Relaxed point defects in Li5TaO5 (C2/m)

Each is one defect in a periodic cell, named by the atoms that it adds and removes. Nearby atoms may have rearranged, and its site needn't be the most stable one. Unless it was free, the lattice is the bulk crystal's, which may come from another functional.

Li in place of one O atom (Li41O39Ta8, charge +1), relaxed in r2SCAN:
88
Lattice="9.7086 0 0.0067 1.8551 7.9852 -5.4887 -1.8551 7.9852 5.4887" pbc="T T T"
Li 4.372 7.988 -4.656
O 9.694 7.994 -4.514
O 7.515 9.982 -3.77
O 7.514 5.992 -3.728
O 2.657 8.032 -3.705
Li 3.041 5.994 -3.51
Li 7.862 7.983 -3.549
Li 3.098 9.982 -3.548
Ta 5.775 5.987 -2.775
O 5.789 7.987 -2.824
Ta 10.62 8.033 -2.821
Ta 5.797 9.981 -2.808
Ta 0.932 4.004 -2.743
O 5.793 3.999 -2.723
O 0.976 6.019 -2.614
Li 8.377 9.982 -2.089
Li 3.687 3.985 -1.994
Li 8.519 5.993 -2
Li 3.665 8.013 -2
Li 3.667 11.95 -2.001
O 8.897 3.997 -1.805
O 4.03 6.032 -1.813
O 8.904 8.081 -1.813
O 4.118 9.981 -1.801
O 8.904 11.884 -1.814
O 6.745 1.997 -1.016
O 1.87 3.952 -1.004
O 6.716 6.015 -1.034
O 1.767 8.303 -1.02
Li 0.718 9.979 -0.97
O 6.743 9.982 -1.032
O 1.766 11.658 -1.022
O 6.716 13.948 -1.035
Li 2.38 1.995 -0.855
Li 7.197 3.993 -0.896
Li 2.334 5.933 -0.892
Li 7.216 8.001 -0.863
Li 7.217 11.962 -0.863
Li 2.334 14.028 -0.892
Li 2.714 9.981 -0.748
Li 4.859 1.996 -0.041
Li 0.024 3.938 -0.039
Li 4.829 6.019 -0.029
Li 9.636 7.829 0.025
Li 5.039 9.981 -0.03
Li 9.638 12.133 0.024
Li 4.829 13.943 -0.029
Li 7.329 1.996 0.791
Li 2.517 3.988 0.833
Li 7.3 5.996 0.786
Li 2.462 8.011 0.822
Li 2.462 11.951 0.82
Li 7.299 13.965 0.786
Li 7.407 9.981 0.865
O 2.983 1.995 0.968
O 7.839 3.982 0.976
O 2.963 6.023 0.963
O 7.867 7.916 0.99
O 3.014 9.981 1.025
O 7.867 12.045 0.99
O 2.964 13.938 0.964
O 0.801 3.947 1.783
O 5.659 5.984 1.761
O 0.806 7.965 1.776
O 5.695 9.981 1.779
O 0.807 11.996 1.776
Li 6.007 3.995 1.941
Li 1.186 5.984 1.98
Li 6.056 7.975 1.96
Li 1.199 9.981 1.999
Li 6.055 11.987 1.96
Ta 8.765 3.944 2.668
O 3.932 3.991 2.665
Ta 3.919 5.991 2.714
Ta -0.923 7.973 2.746
Ta 3.954 9.981 2.742
O 8.762 9.981 2.684
O 3.936 7.979 2.765
O -0.877 5.958 2.874
Li 6.662 5.984 3.489
Li 1.832 7.993 3.495
Li 6.679 9.98 3.495
O 2.175 5.946 3.676
O 7.044 7.979 3.684
O 2.206 9.982 3.686
O 0.014 8.024 4.485
Li 5.341 7.984 4.592
Li -1.832 8.038 5.45

Li in place of one O atom (Li41O39Ta8, charge -1, atomic moments summing to 1.3 μB), loosely relaxed in r2SCAN:
88
Lattice="9.7086 0 0.0067 1.8551 7.9852 -5.4887 -1.8551 7.9852 5.4887" pbc="T T T"
Li 4.325 7.963 -4.691
O 9.714 8.057 -4.515
O 7.544 9.982 -3.771
O 7.513 5.998 -3.744
O 2.668 8.092 -3.699
Li 3.188 9.982 -3.606
Li 2.906 6.091 -3.485
Li 7.969 7.987 -3.545
Ta 10.614 4.067 -2.752
Ta 5.774 5.999 -2.794
O 5.817 7.987 -2.786
Ta 10.63 8.471 -2.755
Ta 5.856 9.98 -2.816
Ta 10.629 11.492 -2.755
O 0.979 5.975 -2.706
Li 8.621 6.05 -2.065
Li 3.649 4.013 -2.019
Li 3.647 7.996 -2.024
Li 3.646 11.965 -2.022
Li 8.431 9.982 -1.931
O 8.869 3.997 -1.823
O 4.022 6.024 -1.835
O 8.893 8.032 -1.821
O 4.176 9.981 -1.811
O 8.894 11.931 -1.82
O 6.693 1.997 -1.072
O 1.873 3.952 -1.025
Li 2.273 6.029 -0.95
O 6.689 5.961 -1.037
O 1.846 8.207 -0.978
O 6.758 9.981 -1.021
O 1.847 11.754 -0.976
O 6.69 14.001 -1.038
Li 7.226 3.997 -0.87
Li 7.216 7.962 -0.881
Li 2.716 9.976 -0.93
Li 7.215 11.999 -0.882
Li 2.273 13.933 -0.95
Li 2.339 1.995 -0.841
Li 4.86 1.996 -0.056
Li 5.071 9.981 -0.086
Li 9.65 0.07 0.028
Li 9.649 3.921 0.029
Li 4.837 5.981 -0.048
Li 9.614 7.84 -0.039
Li 1.129 10.012 0.026
Li 9.604 12.137 -0.038
Li 4.838 13.981 -0.048
Li 7.324 1.996 0.739
Li 2.468 4.014 0.797
Li 7.38 5.923 0.84
Li 2.477 7.958 0.849
Li 7.38 14.039 0.841
O 3.043 1.996 0.949
O 2.962 5.978 0.949
Li 7.433 9.981 0.879
Li 2.48 12.008 0.851
O 2.962 13.982 0.948
O 7.859 3.919 0.976
O 7.824 7.928 0.958
O 2.895 9.981 0.98
O 7.823 12.033 0.959
O 5.657 5.975 1.744
O 0.785 8.049 1.727
O 5.644 9.98 1.728
O 0.782 11.903 1.722
O 0.812 3.888 1.79
Li 6.114 3.989 1.944
Li 6.047 7.963 1.933
Li 6.049 11.998 1.933
Li 1.052 5.889 2.004
Li 1.023 9.976 2.238
O 3.961 3.99 2.705
Ta 3.917 5.979 2.695
Ta 8.761 7.905 2.736
O 3.883 7.98 2.661
Ta 3.904 9.979 2.683
O 8.718 9.98 2.687
O 3.882 11.982 2.661
O -0.878 5.997 2.788
Li 6.763 5.926 3.424
Li 6.699 9.98 3.444
Li 1.793 7.962 3.472
O 2.167 5.955 3.655
O 7.012 7.978 3.665
O 2.19 9.98 3.698
O 0.017 8.025 4.465
Li 5.37 7.979 4.619

Li in place of one O atom (Li41O39Ta8, charge -3), loosely relaxed in r2SCAN:
88
Lattice="9.7086 0 0.0067 1.8551 7.9852 -5.4887 -1.8551 7.9852 5.4887" pbc="T T T"
Li 4.293 7.97 -4.697
O 9.689 8.032 -4.528
O 7.523 9.982 -3.796
O 7.514 5.982 -3.74
O 2.688 8.066 -3.707
Li 3.133 9.983 -3.612
Li 2.859 6.121 -3.477
Li 8.016 8.002 -3.536
Ta 5.772 6.007 -2.792
O 5.821 7.982 -2.781
Ta 5.859 9.981 -2.816
Ta 10.615 4.067 -2.746
O 0.97 5.954 -2.69
Ta 10.63 8.59 -2.739
Ta 10.629 11.353 -2.737
Li 8.666 6.075 -2.075
Li 3.635 4.024 -2.024
Li 3.6 8.005 -2.028
Li 3.601 11.965 -2.031
Li 8.475 9.981 -1.891
O 8.865 3.983 -1.817
O 4.017 6.016 -1.839
O 8.859 7.996 -1.821
O 4.204 9.986 -1.792
O 8.864 11.968 -1.819
O 6.68 1.998 -1.084
O 1.889 3.937 -1.033
O 6.665 5.955 -1.031
Li 2.249 6.084 -0.962
Li 2.688 9.997 -1.012
O 6.754 9.982 -1.014
O 1.892 11.817 -0.957
Li 2.249 13.879 -0.963
O 6.665 14.008 -1.031
Li 7.236 7.964 -0.879
O 1.886 8.154 -0.95
Li 7.242 12.001 -0.878
Li 2.335 1.997 -0.838
Li 7.237 3.996 -0.84
Li 4.858 1.997 -0.057
Li 9.627 7.881 -0.08
Li 1.171 9.919 -0.069
Li 5.073 9.983 -0.089
Li 9.647 12.046 -0.079
Li 4.834 5.979 -0.047
Li 4.833 13.985 -0.048
Li 9.603 0.132 0.084
Li 9.603 3.86 0.085
Li 7.364 1.997 0.779
Li 2.437 4.009 0.793
Li 2.475 7.947 0.844
Li 2.467 12.008 0.839
O 3.048 1.997 0.947
Li 7.397 5.899 0.854
O 2.985 5.97 0.945
Li 7.458 9.982 0.863
O 2.984 13.993 0.944
Li 7.399 14.063 0.854
O 7.834 3.946 0.964
O 7.814 7.931 0.969
O 2.891 9.98 0.98
O 7.816 12.03 0.971
O 5.659 5.995 1.75
O 0.786 8.045 1.727
O 5.648 9.983 1.729
O 0.789 11.927 1.738
O 0.831 3.913 1.781
Li 6.059 7.963 1.943
Li 6.061 12 1.944
Li 6.161 3.977 1.955
Li 1.005 5.857 2.01
Li 1.028 9.987 2.19
O 3.968 3.996 2.708
Ta 3.919 5.97 2.697
Ta 8.759 7.918 2.74
O 3.881 7.984 2.653
Ta 3.898 9.983 2.677
O 8.724 9.984 2.677
O 3.876 11.981 2.654
O -0.882 6.025 2.796
Li 6.816 5.902 3.416
Li 1.78 7.958 3.46
Li 6.698 9.983 3.466
O 2.162 5.969 3.648
O 7.011 7.997 3.67
O 2.181 9.981 3.687
O 0.034 8.044 4.451
Li 5.382 7.983 4.646

Li in place of one O atom (Li41O39Ta8, charge -2, atomic moments summing to 0.7 μB), loosely relaxed in r2SCAN:
88
Lattice="9.7086 0 0.0067 1.8551 7.9852 -5.4887 -1.8551 7.9852 5.4887" pbc="T T T"
Li 4.29 7.978 -4.712
O 9.7 8.071 -4.492
O 7.522 9.996 -3.76
O 7.515 6.002 -3.742
O 2.668 8.082 -3.701
Li 3.153 9.988 -3.617
Li 2.887 6.103 -3.492
Li 7.99 8.008 -3.529
Ta 10.61 4.093 -2.764
Ta 5.774 6.006 -2.791
Ta 5.836 9.987 -2.789
O 0.93 5.996 -2.731
O 5.828 7.993 -2.719
Ta 0.932 8.532 -2.709
Ta 0.937 11.442 -2.729
Li 8.615 6.051 -2.076
Li 3.655 12.016 -2.06
Li 3.637 4.04 -2.018
Li 3.628 8.011 -2.013
O 8.864 3.995 -1.815
O 4.034 6.006 -1.835
O 8.864 7.999 -1.823
O 4.139 9.999 -1.807
Li 8.482 9.985 -1.81
O 8.898 11.965 -1.827
O 6.669 1.988 -1.081
O 1.871 3.96 -1.035
O 6.688 5.94 -1.029
Li 2.282 6.051 -0.954
O 1.953 8.035 -0.999
O 6.734 9.999 -1.007
O 1.962 11.98 -1.048
Li 2.287 13.934 -0.968
O 6.692 14.033 -1.027
Li 2.334 2.009 -0.859
Li 7.153 7.968 -0.914
Li 2.604 10.172 -0.931
Li 7.25 12.022 -0.866
Li 7.241 3.999 -0.837
Li 5.01 9.999 -0.083
Li 0.024 11.895 -0.073
Li 4.845 1.996 -0.049
Li 4.859 5.948 -0.044
Li 9.39 7.763 -0.042
Li 4.834 14.018 -0.044
Li 9.6 0.102 0.077
Li 9.63 3.897 0.052
Li 1.238 9.241 0.159
Li 7.34 1.995 0.767
Li 2.445 4.013 0.782
Li 2.457 12.037 0.814
O 3.014 5.929 0.944
Li 7.399 5.905 0.886
Li 2.619 7.819 0.875
Li 7.432 9.996 0.861
O 2.995 14.037 0.949
Li 7.415 14.063 0.873
O 3.041 1.991 0.956
O 7.851 3.911 0.992
O 7.766 7.957 0.957
O 2.878 9.98 0.955
O 7.814 12.02 0.967
O 0.776 8.069 1.638
O 5.637 10.001 1.726
O 0.818 3.911 1.767
O 5.675 5.972 1.76
O 0.802 12 1.758
Li 6.036 7.972 1.936
Li 6.05 12.003 1.933
Li 6.145 3.972 1.963
Li 1.017 5.873 1.99
Li 1.014 10.078 2.165
O 3.888 7.985 2.589
O 3.878 11.986 2.634
O -0.898 6.043 2.699
Ta 3.938 5.97 2.707
Ta 8.749 7.95 2.723
Ta 3.892 9.992 2.666
O 8.74 9.999 2.667
O 3.944 4 2.751
Li 6.812 5.918 3.433
Li 1.782 7.986 3.422
Li 6.693 10.001 3.443
O 2.179 6.023 3.632
O 7.019 8.006 3.673
O 2.175 9.985 3.672
O 0.035 8.036 4.423
Li 5.386 7.996 4.655

Li in place of one Ta atom (Li41O40Ta7, charge -4), loosely relaxed in r2SCAN:
88
Lattice="9.7086 0 0.0067 1.8551 7.9852 -5.4887 -1.8551 7.9852 5.4887" pbc="T T T"
Li 11.264 7.983 -5.219
Li 4.297 7.983 -4.709
O 9.523 7.984 -4.616
O 2.735 7.985 -3.823
O 7.538 5.939 -3.653
O 7.537 10.027 -3.654
Li 2.857 6.152 -3.481
Li 2.86 9.818 -3.483
Li 8.13 7.984 -3.415
Ta 10.634 4.078 -2.743
O 0.928 5.922 -2.748
Ta 5.784 6.013 -2.743
O 5.782 7.984 -2.746
Li 10.636 7.983 -2.75
O 0.928 10.042 -2.746
Ta 5.784 9.953 -2.743
Ta 10.636 11.892 -2.742
Li 3.436 7.983 -2.074
Li 3.638 4.004 -2.005
Li 8.713 6.151 -2.009
Li 8.711 9.816 -2.009
Li 3.638 11.963 -2.006
O 8.893 3.953 -1.767
O 4.027 5.938 -1.835
O 4.028 10.03 -1.837
O 8.895 12.013 -1.768
O 8.832 7.983 -1.665
O 6.693 2.05 -0.999
O 1.871 3.938 -0.993
O 6.623 5.971 -0.958
O 6.622 9.996 -0.959
O 1.871 12.031 -0.992
O 6.694 13.918 -0.997
Li 2.361 1.968 -0.863
Li 2.317 6.123 -0.909
O 2.049 7.983 -0.869
Li 2.316 9.843 -0.913
Li 2.362 14 -0.862
Li 7.224 4.02 -0.83
Li 7.27 7.983 -0.779
Li 7.225 11.947 -0.83
Li 0.307 7.982 -0.276
Li 4.897 1.98 0.024
Li 9.709 3.992 0.003
Li 4.814 6.003 -0.024
Li 4.813 9.964 -0.025
Li 9.708 11.977 0.004
Li 4.897 13.988 0.025
Li 2.485 3.963 0.827
Li 2.484 12.006 0.828
Li 7.394 1.859 0.91
Li 7.349 6.015 0.863
Li 2.53 7.984 0.861
Li 7.348 9.952 0.861
Li 7.397 14.109 0.913
O 3.086 2.013 0.959
O 7.837 4.043 0.991
O 3.018 5.928 1.001
O 3.016 10.038 0.999
O 7.836 11.921 0.991
O 3.087 13.955 0.96
O 7.718 7.983 1.083
O 0.818 4.028 1.766
O 5.663 5.991 1.812
O 0.809 7.983 1.752
O 5.662 9.976 1.811
O 0.817 11.939 1.768
Li 6.071 3.977 2.007
Li 1.153 5.997 1.953
Li 6.043 7.984 2.029
Li 1.152 9.97 1.953
Li 6.07 11.99 2.007
O 3.929 3.989 2.746
O -0.927 6.008 2.741
Ta 3.931 5.955 2.747
O 3.925 7.983 2.741
Ta 8.778 7.982 2.745
O -0.926 9.96 2.74
Ta 3.931 10.013 2.744
O 3.929 11.979 2.746
Li 6.702 5.998 3.536
Li 1.813 7.983 3.46
Li 6.701 9.969 3.535
O 2.193 5.991 3.677
O 7.046 7.985 3.739
O 2.192 9.976 3.677
O 0.137 7.984 4.405
Li 5.327 7.984 4.632

Li in place of one Ta atom (Li41O40Ta7, charge -3, atomic moments summing to 0.8 μB), loosely relaxed in r2SCAN:
88
Lattice="9.7086 0 0.0067 1.8551 7.9852 -5.4887 -1.8551 7.9852 5.4887" pbc="T T T"
Li 11.325 7.984 -5.28
Li 4.326 7.984 -4.697
O 9.576 7.984 -4.595
O 2.724 7.984 -3.797
O 7.54 5.955 -3.668
O 7.54 10.011 -3.67
Li 2.874 6.111 -3.475
Li 2.874 9.858 -3.476
Li 8.092 7.984 -3.441
O 5.784 3.995 -2.743
Ta 0.929 4.075 -2.748
O 0.928 5.928 -2.748
Ta 5.783 6.012 -2.744
Li 0.93 7.984 -2.748
O 5.781 7.983 -2.745
O 0.929 10.039 -2.746
Ta 5.783 9.955 -2.745
Ta 0.929 11.894 -2.748
O 5.784 11.972 -2.744
Li 3.642 4.002 -1.998
Li 8.693 6.11 -2.014
Li 3.473 7.984 -2.048
Li 8.692 9.857 -2.014
Li 3.642 11.965 -1.999
O 8.888 3.961 -1.77
O 4.025 5.957 -1.819
O 4.026 10.012 -1.821
O 8.889 12.007 -1.771
O 8.842 7.983 -1.692
O 6.701 2.02 -0.99
O 1.872 3.951 -0.99
O 6.652 5.981 -0.966
O 6.652 9.986 -0.968
O 1.872 12.016 -0.991
O 6.7 13.948 -0.989
Li 2.353 1.977 -0.865
Li 2.301 6.081 -0.911
O 1.993 7.983 -0.892
Li 2.301 9.885 -0.913
Li 2.352 13.99 -0.865
Li 7.225 4.014 -0.83
Li 7.24 7.983 -0.792
Li 7.225 11.953 -0.831
Li 0.244 7.983 -0.209
Li 4.882 1.983 0.018
Li 0.001 3.991 -0.004
Li 4.828 5.998 -0.018
Li 4.828 9.969 -0.019
Li 0.001 11.976 -0.004
Li 4.882 13.984 0.019
Li 2.485 3.968 0.83
Li 2.485 11.999 0.829
Li 7.409 1.902 0.911
Li 7.358 6.005 0.865
Li 2.526 7.983 0.876
Li 7.357 9.962 0.864
Li 7.409 14.067 0.912
O 3.059 2.002 0.967
O 7.839 4.032 0.991
O 3.01 5.96 0.99
O 3.01 10.005 0.989
O 7.838 11.936 0.991
O 3.058 13.966 0.967
O 7.757 7.984 1.058
O 0.822 4.021 1.77
O 5.663 5.99 1.806
O 0.811 7.983 1.758
O 5.663 9.977 1.805
O 0.822 11.946 1.771
Li 6.068 3.98 1.998
Li 1.151 5.992 1.966
Li 6.05 7.984 2.01
Li 1.151 9.975 1.966
Li 6.068 11.987 1.999
O -0.927 6.01 2.741
Ta 3.927 5.963 2.745
Ta -0.926 7.982 2.74
O 3.927 7.984 2.742
O -0.926 9.955 2.74
Ta 3.928 10.005 2.744
Li 6.704 5.992 3.522
Li 1.805 7.983 3.478
Li 6.704 9.975 3.522
O 2.192 5.99 3.683
O 7.046 7.985 3.73
O 2.192 9.977 3.683
O 0.098 7.984 4.43
Li 5.331 7.984 4.613

Ta in place of one O atom (Li40O39Ta9, charge +1), loosely relaxed in r2SCAN:
88
Lattice="9.7086 0 0.0067 1.8551 7.9852 -5.4887 -1.8551 7.9852 5.4887" pbc="T T T"
Ta 1.821 7.889 -5.353
O 9.733 7.913 -4.558
Li 4.592 7.938 -4.492
O 7.55 5.949 -3.651
O 7.562 9.928 -3.651
Li 3.066 5.905 -3.531
Li 7.961 7.952 -3.489
Li 2.99 10.008 -3.54
Ta 0.925 4.02 -2.73
Ta 5.814 5.925 -2.702
O 5.751 7.938 -2.667
Ta 5.818 9.958 -2.706
O 5.787 11.94 -2.737
Ta 1.052 7.96 -2.612
Ta 0.896 11.916 -2.645
O 0.893 9.984 -2.524
O 0.876 5.906 -2.434
Li 3.641 11.96 -1.962
Li 3.647 3.917 -1.941
Li 8.547 5.99 -1.948
Li 3.873 7.951 -1.86
Li 8.56 9.943 -1.933
O 4.068 5.887 -1.763
O 8.889 7.95 -1.812
O 4.065 9.986 -1.782
O 8.921 3.784 -1.661
O 8.86 12.014 -1.727
O 2.104 7.953 -1.056
O 6.652 1.929 -0.99
O 1.866 3.77 -0.964
O 6.75 5.919 -0.964
O 6.732 9.959 -0.956
O 6.64 13.941 -0.981
Li 2.373 5.898 -0.853
Li 7.179 7.949 -0.898
Li 2.374 10.002 -0.855
O 1.88 12.016 -0.95
Li 0.457 2.433 -0.806
Li 7.198 3.914 -0.799
Li 7.195 11.943 -0.807
Li 2.326 13.927 -0.777
Li 2.556 1.902 -0.743
Li 4.935 1.957 0.034
Li 4.836 5.889 0.023
Li 9.602 7.97 -0.017
Li 4.864 9.986 0.002
Li -0.003 12.193 0.041
Li 4.844 13.918 0.022
Li 9.488 4.24 0.191
Li 7.412 1.996 0.845
Li 7.325 13.903 0.818
Li 2.447 3.931 0.864
Li 7.293 5.906 0.879
Li 2.535 7.938 0.856
Li 7.331 9.988 0.873
Li 2.493 11.953 0.871
O 3.078 1.912 1.023
O 2.947 5.92 1.001
O 7.815 7.947 0.971
O 2.954 9.957 0.995
O 3.049 13.958 1.03
O 7.803 3.972 1.078
O 7.804 11.971 1.075
O 0.766 3.978 1.816
O 5.633 5.963 1.803
O 0.788 7.959 1.771
O 5.643 9.912 1.792
O 0.797 11.95 1.832
Li 5.935 7.923 1.944
Li 6.045 3.957 2.024
Li 1.143 5.927 2.015
Li 1.137 9.968 1.981
Li 6.03 11.92 2.052
Ta 8.743 7.936 2.626
Ta 3.888 5.927 2.741
O -0.908 5.989 2.734
O 3.9 7.937 2.716
Ta 3.89 9.942 2.721
O 3.949 11.92 2.745
O 8.763 9.908 2.779
Li 1.898 7.93 3.449
Li 6.491 9.887 3.513
Li 6.607 5.93 3.574
O 2.149 5.989 3.702
O 6.975 7.918 3.689
O 2.176 9.889 3.689
Li 5.161 7.931 4.565
O -0.157 7.952 4.644

Ta in place of one O atom (Li40O39Ta9, charge +3), loosely relaxed in r2SCAN:
88
Lattice="9.7086 0 0.0067 1.8551 7.9852 -5.4887 -1.8551 7.9852 5.4887" pbc="T T T"
Li 4.613 7.932 -4.517
O 9.749 7.896 -4.525
O 7.526 5.937 -3.668
O 7.539 9.916 -3.672
Li 3.081 5.859 -3.455
Li 7.876 7.932 -3.504
Li 3.049 10.035 -3.492
Ta 0.957 4.029 -2.769
O 5.764 11.93 -2.754
Ta 5.79 5.926 -2.708
O 1.011 5.976 -2.658
O 5.752 7.934 -2.711
O 0.963 9.929 -2.692
Ta 5.792 9.947 -2.723
Ta 0.91 11.966 -2.693
Ta 0.952 8.001 -2.529
Li 8.477 5.938 -1.961
Li 3.663 11.949 -1.956
Li 3.687 3.917 -1.925
Li 8.483 9.966 -1.948
O 4.05 5.927 -1.756
Li 3.849 7.944 -1.815
O 8.864 7.915 -1.795
O 4.044 9.948 -1.781
O 8.886 11.925 -1.762
O 8.954 3.904 -1.685
O 6.691 1.952 -0.983
O 1.861 3.851 -0.979
O 6.729 5.941 -0.968
O 1.977 7.959 -0.971
O 6.714 9.939 -0.978
O 1.861 11.957 -0.979
O 6.668 13.908 -0.976
Li 7.13 7.942 -0.886
Li 2.544 1.933 -0.776
Li 7.191 3.935 -0.812
Li 2.392 5.884 -0.82
Li 2.399 10.007 -0.813
Li 7.19 11.918 -0.82
Li 2.347 13.884 -0.783
Li 0.447 2.551 -0.728
Li 4.925 1.973 0.019
Li 4.845 5.901 0.03
Li 9.635 7.974 0.015
Li 4.859 9.98 0.01
Li 0.022 12.041 0.005
Li 4.844 13.885 0.018
Ta 9.622 15.843 0.054
Li 9.499 4.384 0.158
Li 7.373 2.014 0.843
Li 7.303 9.985 0.842
Li 7.307 13.875 0.821
Li 2.48 3.948 0.864
Li 7.271 5.918 0.868
Li 2.575 7.939 0.893
Li 2.519 11.936 0.871
O 2.997 1.917 1.024
O 2.958 5.947 1.018
O 7.841 7.967 0.994
O 2.983 9.936 1.011
O 2.98 13.946 1.039
O 7.82 3.992 1.054
O 7.83 11.93 1.057
O 0.77 3.986 1.79
O 5.648 5.962 1.823
O 0.808 7.966 1.808
O 5.661 9.921 1.806
O 0.822 11.903 1.823
Li 6.033 3.941 1.991
Li 1.208 5.926 2.019
Li 5.915 7.93 1.966
Li 1.219 9.972 1.988
Li 6.033 11.929 2.02
Ta 8.796 7.965 2.608
Ta 3.915 9.948 2.74
Ta 3.903 5.916 2.754
O -0.935 6.002 2.765
O 3.926 7.935 2.774
O 3.921 11.926 2.766
O -0.963 9.909 2.866
Li 1.973 7.926 3.49
Li 6.527 9.952 3.498
Li 6.595 5.863 3.562
O 2.156 5.978 3.716
O 2.192 9.885 3.708
O 6.96 7.935 3.765
Li 5.081 7.932 4.555
O -0.185 7.917 4.686

Ta in place of one O atom (Li40O39Ta9, charge +5), loosely relaxed in r2SCAN:
88
Lattice="9.7086 0 0.0067 1.8551 7.9852 -5.4887 -1.8551 7.9852 5.4887" pbc="T T T"
Li 4.42 7.969 -4.645
O 9.57 7.95 -4.471
Li 7.657 8.004 -3.782
O 7.562 6.005 -3.742
O 2.635 8.009 -3.701
O 7.483 9.968 -3.729
Li 3.059 9.951 -3.485
Li 3.049 5.983 -3.386
Ta 10.615 8.037 -2.932
Ta 5.852 6.001 -2.787
O 5.8 8 -2.772
Ta 5.748 9.994 -2.78
O 5.829 4.008 -2.748
Ta 10.548 11.978 -2.711
O 1.032 6.039 -2.581
O 10.493 9.896 -2.476
Li 3.92 3.994 -2.238
Li 8.428 10.195 -2.052
Li 8.505 5.901 -1.991
Li 3.82 7.949 -1.981
Li 3.613 11.96 -1.955
O 8.922 3.907 -1.809
O 4.022 9.95 -1.787
O 8.819 12.043 -1.795
O 4.172 5.972 -1.711
O 9.446 7.598 -1.294
O 6.741 10.051 -1.065
O 6.674 13.967 -1.079
O 6.695 1.932 -1.027
O 6.853 6.055 -1.049
O 1.793 12.049 -0.991
Li 2.377 1.863 -0.902
Li 7.198 3.996 -0.869
Li 7.202 7.994 -0.856
O 1.726 4.416 -0.844
Li 2.346 10.156 -0.829
Li 7.217 11.996 -0.821
Li 2.357 13.974 -0.809
Li 3.438 5.032 -0.374
Ta 1.221 6.462 -0.441
Li 5.274 6.32 -0.118
Li 4.806 2.036 -0.03
Li 4.783 10.01 -0.009
Li 0.017 12.104 0.006
Li 4.796 13.903 -0.023
Li 9.566 3.941 0.074
Li 9.311 8.66 0.154
Li 7.238 2.055 0.771
Li 7.485 5.96 0.817
Li 7.202 10.053 0.792
Li 2.487 12.042 0.8
Li 7.292 13.944 0.764
O 2.705 6.137 0.864
O 2.925 1.949 0.964
Li 2.303 3.783 1.002
O 7.796 3.913 1.017
O 7.725 8.179 1.025
O 2.92 10.006 0.993
O 7.885 12.06 1.046
O 3.005 13.999 1.009
Li 2.668 8.118 1.102
O 0.688 7.608 1.201
O 5.57 6.039 1.696
O 5.623 9.998 1.768
O 0.83 12.058 1.839
O 0.711 3.862 1.862
Li 5.98 4.037 1.872
Li 5.99 8.037 1.929
Li 1.213 10.158 1.991
Li 6.013 11.966 1.986
Li 1.012 5.866 2.155
O 3.794 4.024 2.511
O 8.693 5.984 2.648
Ta 3.894 5.988 2.744
Ta 8.706 7.944 2.697
O 3.801 7.984 2.685
O -0.685 9.975 2.743
Ta 3.923 10 2.737
Ta -0.921 11.935 2.729
Li 6.626 5.977 3.436
Li 6.596 9.988 3.529
Li 1.92 7.963 3.644
O 2.157 5.967 3.669
O 7.077 7.992 3.69
O 2.169 10.065 3.684
O 0.072 7.933 4.351
Li 5.328 7.996 4.588
Li -1.65 7.961 5.366

Ta in place of one O atom (Li40O39Ta9, charge +7), loosely relaxed in r2SCAN:
88
Lattice="9.7086 0 0.0067 1.8551 7.9852 -5.4887 -1.8551 7.9852 5.4887" pbc="T T T"
Li 4.585 8.061 -4.721
O 11.005 7.031 -4.466
O 7.367 6.154 -3.719
O 7.527 9.967 -3.663
Li 3.038 6.011 -3.522
Li 3.069 10.208 -3.436
Li 7.523 8.054 -3.319
O 10.786 9.796 -3.192
Ta 5.674 6.017 -2.703
O 5.694 8.032 -2.665
Ta 5.771 10.028 -2.722
Ta 0.899 7.939 -2.616
O 5.907 12.046 -2.604
Ta 0.882 4.014 -2.531
O 0.827 5.959 -2.24
Li 8.45 5.971 -1.939
O 8.896 8.056 -1.877
Li 8.413 9.973 -1.913
Li 3.759 12.037 -1.853
Li 3.82 3.977 -1.775
O 3.947 6.029 -1.776
O 8.871 3.91 -1.742
Li 3.926 8.049 -1.688
O 4.085 10.043 -1.745
O 9.073 11.768 -1.305
O 1.998 8.099 -1.124
O 6.709 2.033 -0.974
O 1.959 3.873 -1.021
O 6.674 5.977 -1.02
O 6.723 9.968 -0.953
O 1.988 11.784 -1.028
Li 6.873 11.86 -0.931
O 7.412 14.001 -0.942
Li 2.311 14.101 -0.856
Li 7.105 4.005 -0.834
Li 2.301 5.989 -0.844
Li 7.106 7.986 -0.791
Li 2.579 9.967 -0.786
Li 2.459 1.999 -0.748
Li 4.96 1.983 0.002
Li 4.873 5.989 -0.03
Li 4.965 10.047 -0.004
Li 0.661 10.958 0.025
Ta 8.928 13.191 0.018
Li 9.513 3.996 0.115
Li 9.557 7.817 0.098
Li 4.519 14.028 0.127
Li 2.479 3.991 0.837
Li 7.288 5.987 0.768
Li 7.337 2.217 0.893
Li 2.456 8.036 0.854
Li 7.358 9.919 0.874
Li 2.594 12.052 0.864
Li 6.953 14.296 0.872
O 2.971 5.993 1.016
O 7.865 7.866 1.017
O 2.847 14.076 1.023
O 2.915 2.043 1.084
O 2.816 9.98 1.084
O 7.61 12.375 1.056
O 7.777 4.084 1.179
O 0.434 12.354 1.372
O 5.637 6.024 1.72
O 0.788 4.153 1.808
O 0.808 7.878 1.796
O 5.619 10.069 1.769
Li 5.938 4.036 1.927
Li 6.002 8.123 1.852
Li 1.251 6.036 2.021
Li 5.87 12.03 1.99
Li 1.21 9.807 2.144
O -0.809 10.086 2.4
Ta 3.917 6.032 2.627
Ta -0.904 8.112 2.728
Ta 3.894 10.014 2.747
O 3.844 12.017 2.706
Ta -0.83 4.072 2.784
O 4.023 7.988 2.823
Li 6.746 6.396 3.116
O -1.073 5.97 3.174
Li 6.533 10.049 3.504
Li 1.869 7.988 3.583
O 7.067 8.232 3.619
O 2.313 6.028 3.788
O 2.206 9.988 3.759
Li 5.325 8.107 4.338
O 0.003 8.144 4.487
Li -1.743 8.267 5.274
